Relaxed point defects in LaAl3O6 (C2/c)

Each is one defect in a periodic cell, named by the atoms that it adds and removes. Nearby atoms may have rearranged, and its site needn't be the most stable one. Unless it was free, the lattice is the bulk crystal's, which may come from another functional.

One interstitial F atom (Al24FLa8O48, charge -1), loosely relaxed in r2SCAN:
81
Lattice="-10.7852 0 0.0191 -3.0136 8.8872 5.4528 3.0136 8.8872 -5.4528" pbc="T T T"
Al -0.68 8.288 -4.457
O -7.181 8.186 -4.391
Al -8.495 7.012 -4.116
La 2.207 10.435 -4.139
O 0.909 8.092 -3.698
Al -5.598 8.366 -3.645
O -7.198 12.566 -3.088
O -1.723 8.26 -2.984
O 0.394 11.346 -2.938
O -4.919 6.982 -2.843
O -8.368 6.291 -2.518
O -2.791 10.8 -2.538
O -0.503 5.038 -2.306
O -5.949 9.5 -2.32
O -0.385 13.911 -2.271
Al -7.435 13.802 -1.869
O -3.158 14.103 -1.876
O -3.247 5.155 -1.789
Al -7.637 4.92 -1.717
Al -2.168 9.404 -1.701
O -8.676 9.692 -1.696
La -4.795 2.859 -1.415
Al -4.602 6.168 -1.368
La 0.701 7.338 -1.395
Al 0.722 10.712 -1.379
Al -4.525 15.048 -1.369
La -4.632 11.648 -1.316
O -5.835 13.93 -1.131
Al -1.689 5.004 -0.964
O -6.025 5.2 -1.026
Al -1.649 13.982 -0.982
Al -7.111 9.432 -0.934
O -0.62 9.692 -0.901
O -8.323 13.977 -0.36
O -3.36 0.538 -0.32
O -3.325 9.457 -0.319
O -1.253 15.562 -0.337
O -8.638 5.017 -0.223
O -1.134 6.473 -0.184
O -6.442 10.778 -0.061
O -6.416 1.847 -0.025
O -9.739 2.451 0.098
O -4.355 6.932 0.146
O -9.823 11.653 0.059
O -4.386 15.781 0.181
O -7.544 8.254 0.339
O -7.518 17.098 0.345
O -2.032 3.904 0.383
O -2.071 12.927 0.39
F -10.251 14.437 0.901
Al -9.077 3.793 0.978
O -4.759 3.778 1.006
O -10.21 8.211 1.035
Al -3.744 8.333 1.004
Al -9.165 12.998 0.964
O -4.769 12.581 1.05
La -6.3 14.86 1.214
La -6.271 6.11 1.264
Al -0.807 7.177 1.349
Al -6.084 2.716 1.428
Al -6.181 11.61 1.416
La -11.385 10.569 1.476
O -7.585 12.629 1.742
O -7.526 3.626 1.797
Al -3.164 3.944 1.775
Al -8.627 8.381 1.792
Al -3.174 12.835 1.795
O -2.217 8.071 1.857
O -4.983 8.315 2.294
O -2.497 11.401 2.551
O -10.164 12.508 2.592
O -7.939 7.059 2.674
O -11.162 6.277 2.765
O -5.976 10.806 2.915
O -9.047 9.564 3.067
Al -5.298 9.373 3.688
O -11.678 9.551 3.747
Al -2.299 10.553 4.037
La -12.885 7.127 4.217
O -3.712 9.63 4.416
Al -10.113 9.405 4.539

One interstitial F atom (Al24FLa8O48, charge +1), loosely relaxed in r2SCAN:
81
Lattice="-10.7852 0 0.0191 -3.0136 8.8872 5.4528 3.0136 8.8872 -5.4528" pbc="T T T"
O -7.069 8.08 -4.49
Al -0.655 8.363 -4.515
Al -8.478 7.124 -4.073
La -8.365 10.335 -3.924
O 0.958 8.209 -3.772
Al -5.509 8.309 -3.683
O -1.709 8.25 -3.044
O -7.162 12.616 -3.046
O -4.851 6.977 -2.791
O 0.611 11.386 -2.841
O -0.554 5.214 -2.553
O -8.219 6.37 -2.559
O -2.867 10.751 -2.643
O -6.044 9.504 -2.449
O -0.56 13.9 -2.305
O -3.206 5.123 -1.775
Al -2.202 9.398 -1.763
Al -7.595 13.808 -1.756
Al -7.59 4.956 -1.747
O -3.252 13.999 -1.7
O -8.649 9.524 -1.644
La 0.697 7.27 -1.45
La -4.606 2.774 -1.36
La -4.614 11.67 -1.361
Al -4.642 15.01 -1.353
Al -4.591 6.112 -1.33
Al -10.003 10.581 -1.302
Al -1.577 4.953 -1.08
O -0.647 9.656 -0.964
O -6.034 14.025 -0.963
O -6.021 5.161 -0.944
Al -7.039 9.351 -0.917
Al -1.689 13.813 -0.91
O -3.332 0.638 -0.364
O -8.81 4.944 -0.41
O -3.355 9.479 -0.37
O -8.739 13.937 -0.362
O -6.445 1.929 -0.152
O -1.079 6.361 -0.176
O -0.937 3.515 -0.085
O -6.404 10.764 -0.121
O -1.045 15.208 -0.106
O -4.314 15.862 0.101
F -9.453 2.406 0.177
O -4.276 6.915 0.162
O -9.688 11.39 0.167
O -2.372 3.832 0.288
O -7.361 8.211 0.402
O -2.016 12.629 0.358
O -7.381 17.136 0.377
O -4.748 3.694 1.033
Al -9.081 4.007 1.031
O -10.116 8.115 0.957
Al -3.674 8.344 0.964
O -4.712 12.563 0.969
Al -9.073 12.806 0.977
Al -6.159 2.714 1.345
Al -0.743 7.152 1.317
La -6.071 6.082 1.407
La -11.481 10.54 1.416
Al -6.115 11.592 1.36
La -6.057 14.962 1.406
O -7.513 3.746 1.739
O -2.094 8.186 1.741
O -7.498 12.595 1.738
Al -3.148 12.819 1.744
Al -8.554 8.306 1.764
Al -3.242 3.835 1.907
O -4.755 8.241 2.431
O -10.204 12.717 2.384
O -7.952 6.891 2.595
O -2.48 11.519 2.702
O -11.276 6.246 2.778
O -5.803 10.791 2.847
O -8.949 9.462 3.067
Al -5.178 9.414 3.716
O -11.64 9.592 3.761
La -2.26 7.165 4.047
Al -2.256 10.551 4.07
Al -10.043 9.378 4.502
O -3.608 9.602 4.546

One interstitial F atom (Al24FLa8O48, charge +3), loosely relaxed in r2SCAN:
81
Lattice="-10.7852 0 0.0191 -3.0136 8.8872 5.4528 3.0136 8.8872 -5.4528" pbc="T T T"
O -7.087 8.072 -4.524
Al -0.655 8.305 -4.484
Al -8.496 7.107 -4.086
La -8.277 10.314 -3.888
Al -5.54 8.249 -3.674
O 0.949 8.187 -3.705
O -1.805 8.227 -3.092
O 0.627 11.349 -2.909
O -4.878 6.919 -2.789
O -0.446 5.243 -2.56
O -8.119 6.329 -2.61
O -2.769 10.769 -2.609
O -6.054 9.473 -2.468
O -0.651 13.878 -2.272
Al -7.528 4.927 -1.763
Al -2.176 9.357 -1.765
Al -7.612 13.803 -1.817
O -3.168 5.095 -1.731
O -3.297 13.957 -1.688
O -8.61 9.558 -1.628
La -4.767 2.753 -1.471
Al -4.668 14.99 -1.364
Al -4.569 6.085 -1.319
La -9.818 7.292 -1.287
Al -10.007 10.577 -1.344
La -4.52 11.665 -1.301
Al -1.519 5.149 -1.169
O -0.612 9.601 -0.995
O -6.063 13.996 -1.006
O -5.972 5.094 -0.935
Al -7 9.354 -0.909
Al -1.751 13.812 -0.877
O -8.717 5.005 -0.39
O -3.334 9.486 -0.378
O -8.771 13.937 -0.42
O -0.959 6.523 -0.284
O -6.513 1.874 -0.127
O -6.328 10.729 -0.105
O -1.114 15.224 -0.115
O -1.327 3.68 0.045
F -9.52 2.479 0.089
O -9.739 11.424 0.114
O -4.338 15.837 0.093
O -4.304 6.929 0.156
O -7.412 8.18 0.364
O -2.035 12.596 0.358
O -7.391 17.06 0.389
O -2.197 4.525 0.731
Al -9.079 12.804 0.934
O -4.688 3.575 0.953
Al -9.011 3.998 1
O -10.113 8.198 1.049
Al -3.697 8.356 0.952
O -4.711 12.591 1.012
Al -6.13 2.648 1.348
Al -0.748 7.199 1.288
La -6.069 6.038 1.424
La -11.503 10.537 1.37
Al -6.103 11.596 1.364
La -6.115 14.924 1.355
O -7.478 3.696 1.75
O -2.114 8.197 1.718
O -7.49 12.624 1.672
Al -8.524 8.312 1.795
Al -3.134 12.818 1.76
Al -3.323 3.793 1.997
O -10.204 3.757 2.296
O -4.752 8.255 2.437
O -10.137 12.641 2.411
O -7.939 6.877 2.58
O -11.314 6.232 2.716
O -2.485 11.491 2.692
O -5.885 10.775 2.857
O -8.907 9.436 3.133
Al -5.207 9.421 3.717
O -11.652 9.514 3.765
La -2.321 7.124 4.005
Al -2.251 10.501 4.037
Al -10.069 9.318 4.524
O -3.66 9.674 4.571
O -6.371 9.463 5.102

One interstitial F atom (Al24FLa8O48, atomic moments summing to 0.9 μB), loosely relaxed in r2SCAN:
81
Lattice="-10.7852 0 0.0191 -3.0136 8.8872 5.4528 3.0136 8.8872 -5.4528" pbc="T T T"
Al -0.704 8.358 -4.547
O -7.095 8.093 -4.359
Al -8.509 7.138 -4.051
La 2.114 10.467 -4.064
O 0.896 8.199 -3.807
Al -5.494 8.343 -3.651
O -1.691 8.243 -3.015
O -7.338 12.583 -3.044
O -4.735 6.977 -2.833
O 0.4 11.391 -2.768
O -2.916 10.741 -2.68
O -0.657 5.141 -2.574
O -8.388 6.324 -2.534
O -5.904 9.428 -2.289
Al -7.55 4.957 -1.836
Al -2.211 9.444 -1.766
O -8.665 9.541 -1.732
Al -7.613 13.798 -1.743
O -3.228 14.073 -1.746
O -3.165 5.078 -1.636
La 0.463 7.298 -1.534
La -4.71 11.618 -1.385
Al -4.666 15.004 -1.371
Al -4.535 6.155 -1.326
Al -10.015 10.569 -1.283
La -4.458 2.879 -1.236
O -6.032 5.275 -0.989
Al -1.642 13.908 -0.977
O -6.021 13.967 -0.994
Al -1.478 4.683 -0.911
Al -7.083 9.349 -0.936
O -0.651 9.61 -0.949
O -8.674 4.609 -0.469
O -3.323 0.629 -0.377
O 0.063 3.53 -0.425
O -8.737 13.91 -0.351
O -3.313 9.532 -0.341
O -6.357 1.969 -0.162
O -0.998 15.307 -0.154
O -0.994 6.144 -0.069
O -6.518 10.794 -0.129
O -4.361 15.845 0.107
O -4.246 6.98 0.152
O -9.644 11.327 0.196
O -2.299 3.612 0.34
O -1.998 12.75 0.312
O -7.512 17.208 0.297
O -7.373 8.236 0.411
F -9.294 1.948 0.603
O -10.102 8.024 0.858
O -4.745 12.526 0.921
Al -9.271 3.744 0.974
Al -3.614 8.378 0.978
Al -9.044 12.771 0.964
O -4.863 3.815 1.085
Al -6.243 2.777 1.35
La -6.043 6.174 1.429
Al -11.483 7.076 1.362
Al -6.149 11.563 1.355
La -11.475 10.509 1.467
La -5.974 14.814 1.481
O -2.024 8.165 1.732
Al -8.601 8.313 1.736
Al -3.162 12.804 1.662
O -7.661 3.717 1.766
Al -3.268 3.889 1.839
O -7.479 12.618 1.784
O -10.199 12.735 2.323
O -4.715 8.277 2.418
O -2.578 11.412 2.513
O -7.937 6.965 2.618
O -5.804 10.796 2.848
O -11.186 6.346 2.887
O -9.138 9.473 2.977
O -3.538 5.114 3.069
Al -5.157 9.424 3.697
O -11.711 9.867 3.801
Al -2.349 10.874 4.143
La -12.919 7.334 4.18
Al -10.117 9.498 4.486
O -3.621 9.714 4.539

One interstitial F atom (Al24FLa8O48, charge +2, atomic moments summing to 0.9 μB), loosely relaxed in r2SCAN:
81
Lattice="-10.7852 0 0.0191 -3.0136 8.8872 5.4528 3.0136 8.8872 -5.4528" pbc="T T T"
O -7.091 8.077 -4.512
Al -0.662 8.328 -4.493
Al -8.496 7.104 -4.08
La -8.293 10.284 -3.887
O 0.954 8.184 -3.713
Al -5.534 8.257 -3.678
O -1.789 8.223 -3.082
O 0.625 11.339 -2.894
O -4.888 6.926 -2.783
O -0.423 5.244 -2.574
O -8.13 6.337 -2.594
O -2.757 10.781 -2.61
O -6.043 9.477 -2.464
O -0.639 13.865 -2.275
Al -7.537 4.928 -1.759
Al -2.172 9.357 -1.771
Al -7.607 13.802 -1.813
O -3.167 5.11 -1.75
O -3.283 13.978 -1.701
O -8.604 9.554 -1.622
La -4.773 2.703 -1.473
Al -4.659 14.998 -1.363
Al -4.574 6.083 -1.32
La -9.867 7.302 -1.321
Al -9.997 10.574 -1.328
La -4.507 11.668 -1.297
Al -1.518 5.163 -1.221
O -0.61 9.61 -0.986
O -6.051 13.998 -1.008
O -5.981 5.103 -0.931
Al -6.991 9.357 -0.903
Al -1.74 13.815 -0.885
O -8.728 4.99 -0.386
O -3.337 9.479 -0.381
O -8.754 13.938 -0.41
O -3.36 0.602 -0.348
O -0.953 6.458 -0.242
O -6.529 1.866 -0.119
O -6.324 10.739 -0.102
O -1.085 15.21 -0.11
O -1.397 3.651 -0.014
F -9.539 2.488 0.093
O -9.719 11.411 0.13
O -4.331 15.833 0.099
O -4.29 6.918 0.161
O -2.033 12.595 0.34
O -7.396 8.19 0.376
O -7.409 17.048 0.375
O -2.229 4.449 0.702
O -4.686 3.57 0.94
Al -9.075 12.811 0.936
Al -9.014 3.997 1.018
O -10.109 8.187 1.018
Al -3.69 8.354 0.96
O -4.704 12.595 1.008
Al -6.132 2.654 1.346
Al -0.73 7.194 1.302
La -6.128 14.963 1.336
La -6.073 6.069 1.417
La -11.489 10.522 1.377
Al -6.095 11.606 1.369
O -2.105 8.186 1.72
O -7.493 12.611 1.683
Al -3.122 12.82 1.743
O -7.477 3.7 1.756
Al -8.535 8.324 1.792
Al -3.355 3.754 2.024
O -10.223 3.759 2.291
O -4.752 8.263 2.44
O -10.145 12.652 2.406
O -7.946 6.891 2.586
O -11.293 6.254 2.743
O -2.48 11.499 2.687
O -5.86 10.792 2.864
O -8.941 9.455 3.114
Al -5.215 9.422 3.737
O -11.665 9.523 3.766
La -2.286 7.13 4.027
Al -2.254 10.516 4.037
Al -10.078 9.31 4.521
O -3.655 9.687 4.575
